Relaxed structures from a DFT study of CH3O adsorbed on Si-terminated HfSi(210) (axes b < c < a)

They can include metastable forms and reference structures, such as a clean host or a free molecule. Learned potentials proposed many of the starting structures, and made any amorphous part.

A slab (CH3Hf24OSi24), relaxed in rev-vdW-DF2 with the first 20 atoms held:
53
Lattice="11.48 0 0 -4.7718 9.3161 0 0 0 22.5" pbc="T T F"
Si 0.788 1.233 6
Si 4.815 4.577 6
Si -1.598 5.891 6
Si 2.429 9.235 6
Hf 9.566 1.217 6.156
Hf 3.223 2.393 6.156
Hf 7.18 5.875 6.156
Hf 0.837 7.051 6.156
Hf 6.514 2.595 6.669
Hf 0.172 3.771 6.669
Hf 4.129 7.253 6.669
Hf -2.214 8.428 6.669
Si 4.923 0.411 6.825
Si 8.95 3.754 6.825
Si 2.537 5.069 6.825
Si 6.564 8.412 6.825
Si 2.329 3.303 8.543
Si 7.395 4.618 8.543
Si -0.057 7.961 8.543
Si 5.009 9.276 8.543
Hf 2.303 9.273 8.735
Hf 0.744 1.11 8.755
Hf 4.692 4.606 8.767
Hf -1.647 5.771 8.759
Hf 4.031 1.338 9.231
Hf 9.18 2.482 9.247
Hf 1.646 6.005 9.236
Si 0.078 3.765 9.345
Hf 6.795 7.141 9.256
Si -2.31 8.415 9.347
Si 6.467 2.518 9.429
Si 4.074 7.186 9.356
Hf 2.249 3.352 11.174
Hf 7.379 4.543 11.194
Hf -0.154 8.002 11.174
Hf 5.014 9.195 11.186
Si -0.135 2.094 11.343
Si 2.567 7.979 11.297
Si 4.963 3.328 11.374
Si -2.53 6.741 11.366
Hf 1.581 0.09 11.614
Hf -0.783 4.761 11.62
Hf 4.363 5.907 11.625
Si 3.933 1.221 12.021
Hf 6.734 1.206 11.986
Si 9.087 2.581 12.031
Si 1.614 5.876 12.059
Si 6.658 7.201 12.073
O 6.804 0.99 13.874
C 6.881 0.752 15.248
H 2.279 8.995 15.438
H 5.941 1.054 15.74
H 7.713 1.328 15.687

A slab (CH3Hf24OSi24), relaxed in rev-vdW-DF2 with the first 20 atoms held:
53
Lattice="11.48 0 0 -4.7718 9.3161 0 0 0 22.5" pbc="T T F"
Si 0.788 1.233 6
Si 4.815 4.577 6
Si -1.598 5.891 6
Si 2.429 9.235 6
Hf 9.566 1.217 6.156
Hf 3.223 2.393 6.156
Hf 7.18 5.875 6.156
Hf 0.837 7.051 6.156
Hf 6.514 2.595 6.669
Hf 0.172 3.771 6.669
Hf 4.129 7.253 6.669
Hf -2.214 8.428 6.669
Si 4.923 0.411 6.825
Si 8.95 3.754 6.825
Si 2.537 5.069 6.825
Si 6.564 8.412 6.825
Si 2.329 3.303 8.543
Si 7.395 4.618 8.543
Si -0.057 7.961 8.543
Si 5.009 9.276 8.543
Hf 0.737 1.113 8.744
Hf 4.69 4.617 8.746
Hf -1.652 5.777 8.778
Hf 2.303 9.27 8.751
Hf 4.03 1.346 9.235
Hf 9.191 2.487 9.245
Hf 1.643 6.002 9.246
Hf 6.794 7.144 9.238
Si 6.461 2.527 9.347
Si 0.084 3.768 9.353
Si 4.064 7.185 9.351
Si -2.31 8.441 9.424
Hf 2.262 3.359 11.18
Hf 7.388 4.529 11.179
Hf -0.131 7.997 11.192
Hf 4.989 9.178 11.179
Si -0.145 2.08 11.304
Si 4.973 3.325 11.341
Si -2.521 6.742 11.376
Si 2.572 7.984 11.366
Hf 6.762 1.247 11.614
Hf -0.787 4.75 11.63
Hf 4.348 5.891 11.609
Hf 1.563 0.101 11.994
Si 4.051 1.217 12.027
Si 6.639 7.139 12.018
Si 9.063 2.536 12.062
Si 1.608 5.859 12.068
O 1.442 0.239 13.886
C 1.264 0.348 15.267
H 0.632 1.221 15.5
H -3.999 8.757 15.66
H 2.239 0.471 15.768

A slab (CH3Hf24OSi24), relaxed in rev-vdW-DF2 with the first 20 atoms held:
53
Lattice="11.48 0 0 -4.7718 9.3161 0 0 0 22.5" pbc="T T F"
Si 0.788 1.233 6
Si 4.815 4.577 6
Si -1.598 5.891 6
Si 2.429 9.235 6
Hf 9.566 1.217 6.156
Hf 3.223 2.393 6.156
Hf 7.18 5.875 6.156
Hf 0.837 7.051 6.156
Hf 6.514 2.595 6.669
Hf 0.172 3.771 6.669
Hf 4.129 7.253 6.669
Hf -2.214 8.428 6.669
Si 4.923 0.411 6.825
Si 8.95 3.754 6.825
Si 2.537 5.069 6.825
Si 6.564 8.412 6.825
Si 2.329 3.303 8.543
Si 7.395 4.618 8.543
Si -0.057 7.961 8.543
Si 5.009 9.276 8.543
Hf 0.737 1.113 8.744
Hf 4.69 4.617 8.746
Hf -1.652 5.777 8.778
Hf 2.303 9.27 8.751
Hf 4.03 1.346 9.235
Hf 9.191 2.487 9.245
Hf 1.643 6.002 9.247
Hf 6.793 7.143 9.237
Si 6.461 2.527 9.347
Si 0.085 3.768 9.353
Si 4.063 7.185 9.351
Si -2.31 8.44 9.424
Hf 2.263 3.358 11.18
Hf 7.388 4.529 11.179
Hf -0.131 7.997 11.193
Hf 4.989 9.178 11.179
Si -0.144 2.079 11.304
Si 4.973 3.325 11.34
Si -2.52 6.742 11.376
Si 2.572 7.983 11.365
Hf 6.762 1.247 11.614
Hf -0.786 4.749 11.63
Hf 4.348 5.891 11.609
Hf 1.564 0.101 11.993
Si 4.051 1.218 12.027
Si 6.64 7.139 12.018
Si 9.064 2.536 12.063
Si 1.608 5.859 12.068
O 1.465 0.246 13.886
C 1.385 0.407 15.271
H 0.641 1.182 15.521
H 2.366 0.713 15.675
H -3.688 8.776 15.748

A slab (CH3Hf24OSi24), relaxed in rev-vdW-DF2 with the first 20 atoms held:
53
Lattice="11.48 0 0 -4.7718 9.3161 0 0 0 22.5" pbc="T T F"
Si 0.788 1.233 6
Si 4.815 4.577 6
Si -1.598 5.891 6
Si 2.429 9.235 6
Hf 9.566 1.217 6.156
Hf 3.223 2.393 6.156
Hf 7.18 5.875 6.156
Hf 0.837 7.051 6.156
Hf 6.514 2.595 6.669
Hf 0.172 3.771 6.669
Hf 4.129 7.253 6.669
Hf -2.214 8.428 6.669
Si 4.923 0.411 6.825
Si 8.95 3.754 6.825
Si 2.537 5.069 6.825
Si 6.564 8.412 6.825
Si 2.329 3.303 8.543
Si 7.395 4.618 8.543
Si -0.057 7.961 8.543
Si 5.009 9.276 8.543
Hf 2.303 9.273 8.735
Hf 0.744 1.11 8.755
Hf 4.692 4.606 8.767
Hf -1.647 5.771 8.759
Hf 4.032 1.338 9.231
Hf 9.18 2.482 9.246
Hf 1.646 6.005 9.236
Si 0.078 3.765 9.345
Hf 6.795 7.141 9.256
Si -2.31 8.416 9.347
Si 6.467 2.518 9.429
Si 4.074 7.186 9.356
Hf 2.249 3.352 11.174
Hf 7.379 4.543 11.194
Hf -0.154 8.002 11.174
Hf 5.014 9.195 11.186
Si -0.135 2.094 11.343
Si 2.567 7.979 11.297
Si 4.963 3.328 11.374
Si -2.53 6.741 11.366
Hf 1.581 0.09 11.614
Hf -0.783 4.76 11.62
Hf 4.363 5.907 11.625
Si 3.933 1.221 12.021
Hf 6.733 1.206 11.986
Si 9.086 2.58 12.03
Si 1.614 5.876 12.059
Si 6.658 7.201 12.073
O 6.773 0.985 13.875
C 6.704 0.708 15.242
H 2.208 8.973 15.431
H 5.678 0.877 15.613
H 7.395 1.363 15.798

A slab (CH3Hf24OSi24), relaxed in rev-vdW-DF2 with the first 20 atoms held:
53
Lattice="11.48 0 0 -4.7718 9.3161 0 0 0 22.5" pbc="T T F"
Si 0.788 1.233 6
Si 4.815 4.577 6
Si -1.598 5.891 6
Si 2.429 9.235 6
Hf 9.566 1.217 6.156
Hf 3.223 2.393 6.156
Hf 7.18 5.875 6.156
Hf 0.837 7.051 6.156
Hf 6.514 2.595 6.669
Hf 0.172 3.771 6.669
Hf 4.129 7.253 6.669
Hf -2.214 8.428 6.669
Si 4.923 0.411 6.825
Si 8.95 3.754 6.825
Si 2.537 5.069 6.825
Si 6.564 8.412 6.825
Si 2.329 3.303 8.543
Si 7.395 4.618 8.543
Si -0.057 7.961 8.543
Si 5.009 9.276 8.543
Hf 2.303 9.273 8.735
Hf 0.744 1.11 8.755
Hf 4.691 4.607 8.767
Hf -1.647 5.771 8.759
Hf 4.031 1.338 9.23
Hf 9.18 2.482 9.247
Hf 1.646 6.005 9.236
Si 0.078 3.765 9.345
Hf 6.795 7.141 9.256
Si -2.309 8.415 9.347
Si 6.466 2.518 9.429
Si 4.074 7.187 9.356
Hf 2.249 3.352 11.173
Hf 7.379 4.543 11.194
Hf -0.154 8.002 11.174
Hf 5.015 9.195 11.185
Si -0.134 2.094 11.342
Si 2.567 7.98 11.298
Si 4.962 3.328 11.373
Si -2.53 6.741 11.367
Hf 1.582 0.09 11.613
Hf -0.782 4.761 11.62
Hf 4.363 5.907 11.626
Si 3.934 1.221 12.02
Hf 6.734 1.207 11.986
Si 9.088 2.581 12.031
Si 1.614 5.876 12.059
Si 6.659 7.201 12.073
O 6.809 1.001 13.875
C 6.92 0.802 15.253
H 2.301 9.047 15.47
H 7.777 1.371 15.652
H 6.001 1.139 15.762
